Relaxed surfaces of La3Ga5O12 (Ia-3d)

Miller indices refer to the conventional cell with roughly a = 12.8 Å. A slab's termination, or an adsorbate's site, needn't be the most stable one. Unless it was free, the lattice is the bulk crystal's, which may come from another functional.

A (110) slab (20 Ga, 12 La and 48 O atoms), relaxed in r2SCAN with the first 32 atoms held:
80
Lattice="10.9654 0 0 -3.6551 10.3382 0 0 0 24.5932" pbc="T T F"
O 2.314 1.469 10.692
O -0.487 8.87 10.692
La 4.569 0.646 11.177
Ga 4.569 4.523 11.177
Ga 8.224 5.815 11.177
La -2.741 9.692 11.177
O 5.636 2.996 11.255
O 7.156 7.342 11.255
O 0.154 3.281 11.419
O 1.674 7.057 11.419
O 2.774 4.207 11.57
O -0.946 6.131 11.57
O 6.823 0.637 12.132
O 5.97 9.701 12.132
Ga 1.828 2.585 12.297
Ga 7.31 2.585 12.297
Ga 0 7.754 12.297
Ga 5.483 7.754 12.297
O 7.797 4.532 12.461
O 4.996 5.806 12.461
O 0.881 0.962 13.023
O 0.946 9.376 13.023
O 3.501 1.888 13.174
O -1.674 8.45 13.174
O 8.984 2.173 13.338
O 3.809 8.166 13.338
Ga 10.052 0.646 13.416
La -0.914 4.523 13.416
La 2.741 5.815 13.416
Ga 2.741 9.692 13.416
O 1.341 3.7 13.901
O 0.487 6.638 13.901
O -0.598 7.445 8.115
O 6.679 8.893 8.099
O 2.214 0.09 8.238
Ga -3.231 10.287 8.175
O 7.523 1.127 8.274
O 2.073 3.334 8.288
O -1.039 3.662 8.655
O 2.255 6.28 8.751
Ga 2.798 1.789 8.926
La 6.735 2.995 8.9
Ga 0.067 8.857 8.915
O 4.599 1.748 8.967
Ga 2.979 4.672 8.972
La 6.187 6.889 9.013
La -0.137 5.556 9.246
O 4.753 4.901 9.327
O 1.877 9.208 9.355
O 7.789 5.369 9.452
O 10.579 0.832 9.565
La 4.532 10.302 9.92
Ga 2.602 7.617 10.012
Ga -0.872 2.597 10.087
O 4.448 7.848 10.354
O 8.297 2.303 10.642
O 6.47 7.472 13.951
O 6.276 2.679 14.239
Ga -2.7 7.767 14.507
Ga 4.43 2.448 14.581
La 6.36 5.133 14.673
O 8.752 6.001 15.028
O 9.616 0.2 15.141
O 3.705 4.039 15.238
La 1.691 0.386 15.347
O 2.926 10.07 15.267
La 8.015 1.72 15.58
O 2.772 6.917 15.626
Ga 1.152 9.841 15.621
Ga 1.895 3.688 15.678
Ga 0.971 6.958 15.667
La 4.907 8.164 15.693
O 4.083 1.11 15.842
O -2.867 8.831 15.938
O 5.696 6.296 16.319
O 0.246 8.503 16.305
Ga -1.404 5.117 16.418
O 0.387 5.259 16.355
O 1.23 2.275 16.478
O 8.506 3.724 16.494

A (110) slab (20 Ga, 12 La and 48 O atoms), relaxed in r2SCAN with the first 48 atoms held:
80
Lattice="10.9654 0 0 -3.6551 10.3382 0 0 0 24.5932" pbc="T T F"
O 6.679 8.893 6.849
O -0.598 7.445 6.865
Ga -3.231 10.287 6.925
O 2.214 0.09 6.988
O 7.523 1.127 7.024
O 2.073 3.334 7.038
O -1.039 3.662 7.405
O 2.255 6.28 7.501
O 4.599 1.748 7.717
Ga 2.798 1.789 7.676
La 6.735 2.995 7.65
Ga 2.979 4.672 7.722
Ga 0.067 8.857 7.665
La 6.187 6.889 7.763
La -0.137 5.556 7.996
O 4.753 4.901 8.077
O 1.877 9.208 8.105
O 7.789 5.369 8.202
O 10.579 0.832 8.315
La 4.532 10.302 8.67
Ga -0.872 2.597 8.837
Ga 2.602 7.617 8.762
O 4.448 7.848 9.104
O 2.314 1.469 9.442
O 8.297 2.303 9.392
O -0.487 8.87 9.442
La 4.569 0.646 9.927
Ga 4.569 4.523 9.927
Ga 8.224 5.815 9.927
La -2.741 9.692 9.927
O 5.636 2.996 10.005
O 7.156 7.342 10.005
O 0.154 3.281 10.169
O 1.674 7.057 10.169
O 2.774 4.207 10.32
O -0.946 6.131 10.32
O 6.823 0.637 10.882
O 5.97 9.701 10.882
Ga 1.828 2.585 11.047
Ga 7.31 2.585 11.047
Ga 0 7.754 11.047
Ga 5.483 7.754 11.047
O 7.797 4.532 11.211
O 4.996 5.806 11.211
O 0.881 0.962 11.773
O 0.946 9.376 11.773
O 3.501 1.888 11.924
O -1.674 8.45 11.924
La -0.813 4.476 12.002
O 3.938 8.123 12.027
Ga 2.873 9.559 11.986
Ga 9.968 0.712 12.113
La 2.723 5.902 12.105
O 8.864 2.233 12.201
O 0.438 6.562 12.522
O 1.318 3.771 12.587
O 6.493 7.456 12.681
O 6.206 2.704 13.007
Ga -2.68 7.746 13.269
Ga 4.36 2.467 13.371
La 6.393 5.122 13.396
O 8.773 5.973 13.742
O 9.555 0.231 13.844
Ga 1.003 9.785 13.845
O 2.855 10.016 13.809
O 3.628 4.051 14.009
La 1.587 0.375 14.18
Ga 0.888 6.96 14.312
O 2.692 6.98 14.255
La 7.862 1.663 14.357
Ga 1.813 3.746 14.397
La 4.978 8.181 14.445
O 4.015 1.016 14.48
O 0.077 8.523 14.722
O -3.027 8.794 14.691
O 0.39 5.231 15.018
O 5.65 6.288 15.037
Ga -1.405 5.008 15.078
O 1.136 2.316 15.174
O 8.445 3.677 15.255

A (110) slab with F added as an adsorbate (1 F, 20 Ga, 12 La and 48 O atoms, net moment 1 μB), relaxed in r2SCAN with the first 48 atoms held:
81
Lattice="10.9654 0 0 -3.6551 10.3382 0 0 0 24.5932" pbc="T T F"
O 6.679 8.893 6.849
O -0.598 7.445 6.865
Ga -3.231 10.287 6.925
O 2.214 0.09 6.988
O 7.523 1.127 7.024
O 2.073 3.334 7.038
O -1.039 3.662 7.405
O 2.255 6.28 7.501
O 4.599 1.748 7.717
Ga 2.798 1.789 7.676
La 6.735 2.995 7.65
Ga 2.979 4.672 7.722
Ga 0.067 8.857 7.665
La 6.187 6.889 7.763
La -0.137 5.556 7.996
O 4.753 4.901 8.077
O 1.877 9.208 8.105
O 7.789 5.369 8.202
O 10.579 0.832 8.315
La 4.532 10.302 8.67
Ga -0.872 2.597 8.837
Ga 2.602 7.617 8.762
O 4.448 7.848 9.104
O 2.314 1.469 9.442
O 8.297 2.303 9.392
O -0.487 8.87 9.442
La 4.569 0.646 9.927
Ga 4.569 4.523 9.927
Ga 8.224 5.815 9.927
La -2.741 9.692 9.927
O 5.636 2.996 10.005
O 7.156 7.342 10.005
O 0.154 3.281 10.169
O 1.674 7.057 10.169
O 2.774 4.207 10.32
O -0.946 6.131 10.32
O 6.823 0.637 10.882
O 5.97 9.701 10.882
Ga 1.828 2.585 11.047
Ga 7.31 2.585 11.047
Ga 0 7.754 11.047
Ga 5.483 7.754 11.047
O 7.797 4.532 11.211
O 4.996 5.806 11.211
O 0.881 0.962 11.773
O 0.946 9.376 11.773
O 3.501 1.888 11.924
O -1.674 8.45 11.924
O 3.857 8.039 11.95
Ga 2.917 9.548 11.958
Ga 9.992 0.744 12.084
La -0.812 4.458 12.121
La 2.646 5.92 12.065
O 8.901 2.219 12.217
O 1.401 3.767 12.603
O 0.394 6.576 12.583
O 6.343 2.635 12.829
O 6.384 7.528 12.779
Ga 8.24 7.692 13.125
La 6.353 5.031 13.19
Ga 4.55 2.385 13.265
O 8.622 5.933 13.398
O 4.081 4.086 13.825
O 3.009 9.957 13.772
O 9.891 0.321 13.872
Ga 1.18 9.666 13.899
La 1.807 0.531 14.042
O 4.204 0.96 14.398
Ga 2.228 3.954 14.356
La 7.901 1.683 14.484
O 2.106 5.779 14.545
Ga 0.469 6.661 14.522
O -2.911 8.698 14.686
O 0.311 8.444 14.819
La 5.751 8.648 14.856
O 7.785 3.892 14.995
O 1.693 2.413 15.075
Ga 8.615 5.513 15.267
O -0.602 5.6 15.539
O 7.089 6.62 15.557
F 4.726 10.323 16.129

A (110) slab (20 Ga, 12 La and 48 O atoms), relaxed in r2SCAN with the first 48 atoms held:
80
Lattice="10.9654 0 0 -3.6551 10.3382 0 0 0 24.5932" pbc="T T F"
O 6.679 8.893 6.849
O -0.598 7.445 6.865
Ga -3.231 10.287 6.925
O 2.214 0.09 6.988
O 7.523 1.127 7.024
O 2.073 3.334 7.038
O -1.039 3.662 7.405
O 2.255 6.28 7.501
O 4.599 1.748 7.717
Ga 2.798 1.789 7.676
La 6.735 2.995 7.65
Ga 2.979 4.672 7.722
Ga 0.067 8.857 7.665
La 6.187 6.889 7.763
La -0.137 5.556 7.996
O 4.753 4.901 8.077
O 1.877 9.208 8.105
O 7.789 5.369 8.202
O 10.579 0.832 8.315
La 4.532 10.302 8.67
Ga -0.872 2.597 8.837
Ga 2.602 7.617 8.762
O 4.448 7.848 9.104
O 2.314 1.469 9.442
O 8.297 2.303 9.392
O -0.487 8.87 9.442
La 4.569 0.646 9.927
Ga 4.569 4.523 9.927
Ga 8.224 5.815 9.927
La -2.741 9.692 9.927
O 5.636 2.996 10.005
O 7.156 7.342 10.005
O 0.154 3.281 10.169
O 1.674 7.057 10.169
O 2.774 4.207 10.32
O -0.946 6.131 10.32
O 6.823 0.637 10.882
O 5.97 9.701 10.882
Ga 1.828 2.585 11.047
Ga 7.31 2.585 11.047
Ga 0 7.754 11.047
Ga 5.483 7.754 11.047
O 7.797 4.532 11.211
O 4.996 5.806 11.211
O 0.881 0.962 11.773
O 0.946 9.376 11.773
O 3.501 1.888 11.924
O -1.674 8.45 11.924
O 3.858 8.026 11.95
Ga 2.933 9.543 11.966
Ga 9.996 0.693 12.145
La -0.824 4.45 12.121
La 2.628 5.912 12.088
O 8.905 2.188 12.202
O 1.393 3.746 12.612
O 0.382 6.58 12.6
O 6.328 2.649 12.807
O 6.431 7.542 12.77
La 6.341 5.063 13.219
Ga -2.647 7.686 13.16
Ga 4.535 2.414 13.262
O 8.654 5.922 13.399
O 4.048 4.104 13.823
O 2.996 9.939 13.792
O 9.77 0.291 13.946
Ga 1.159 9.665 13.865
La 1.851 0.564 14.013
La 7.851 1.7 14.348
O 4.25 0.983 14.399
Ga 2.195 3.948 14.385
O 2.011 5.758 14.581
Ga 0.389 6.67 14.561
O -2.82 8.823 14.615
O 0.314 8.467 14.829
O 7.931 3.801 14.938
La 5.978 8.415 14.878
O 1.679 2.42 15.132
Ga 8.501 5.532 15.286
O 6.821 6.376 15.367
O -0.748 5.79 15.681

A (110) slab (20 Ga, 12 La and 48 O atoms), relaxed in HSE06+D4 with the first 48 atoms held:
80
Lattice="10.9654 0 0 -3.6551 10.3382 0 0 0 24.5932" pbc="T T F"
O 6.679 8.893 6.849
O -0.598 7.445 6.865
Ga -3.231 10.287 6.925
O 2.214 0.09 6.988
O 7.523 1.127 7.024
O 2.073 3.334 7.038
O -1.039 3.662 7.405
O 2.255 6.28 7.501
O 4.599 1.748 7.717
Ga 2.798 1.789 7.676
La 6.735 2.995 7.65
Ga 2.979 4.672 7.722
Ga 0.067 8.857 7.665
La 6.187 6.889 7.763
La -0.137 5.556 7.996
O 4.753 4.901 8.077
O 1.877 9.208 8.105
O 7.789 5.369 8.202
O 10.579 0.832 8.315
La 4.532 10.302 8.67
Ga -0.872 2.597 8.837
Ga 2.602 7.617 8.762
O 4.448 7.848 9.104
O 2.314 1.469 9.442
O 8.297 2.303 9.392
O -0.487 8.87 9.442
La 4.569 0.646 9.927
Ga 4.569 4.523 9.927
Ga 8.224 5.815 9.927
La -2.741 9.692 9.927
O 5.636 2.996 10.005
O 7.156 7.342 10.005
O 0.154 3.281 10.169
O 1.674 7.057 10.169
O 2.774 4.207 10.32
O -0.946 6.131 10.32
O 6.823 0.637 10.882
O 5.97 9.701 10.882
Ga 1.828 2.585 11.047
Ga 7.31 2.585 11.047
Ga 0 7.754 11.047
Ga 5.483 7.754 11.047
O 7.797 4.532 11.211
O 4.996 5.806 11.211
O 0.881 0.962 11.773
O 0.946 9.376 11.773
O 3.501 1.888 11.924
O -1.674 8.45 11.924
O 3.848 8.021 11.925
Ga 2.932 9.536 11.95
Ga 9.996 0.695 12.133
La -0.819 4.455 12.091
La 2.626 5.913 12.056
O 8.918 2.196 12.189
O 1.389 3.763 12.579
O 0.385 6.57 12.576
O 6.336 2.654 12.791
O 6.424 7.535 12.756
Ga -2.657 7.673 13.135
Ga 4.549 2.413 13.244
La 6.344 5.063 13.188
O 8.649 5.912 13.353
O 4.062 4.101 13.788
O 3.003 9.945 13.767
O 9.739 0.279 13.921
Ga 1.178 9.662 13.855
La 1.883 0.551 13.962
La 7.863 1.705 14.303
Ga 2.207 3.94 14.332
O 4.254 0.974 14.366
O 2.028 5.749 14.532
Ga 0.408 6.66 14.525
O -2.824 8.835 14.57
La 5.995 8.414 14.841
O 0.349 8.45 14.807
O 7.934 3.791 14.907
O 1.691 2.404 15.058
Ga 8.508 5.516 15.234
O 6.838 6.375 15.313
O -0.743 5.774 15.617
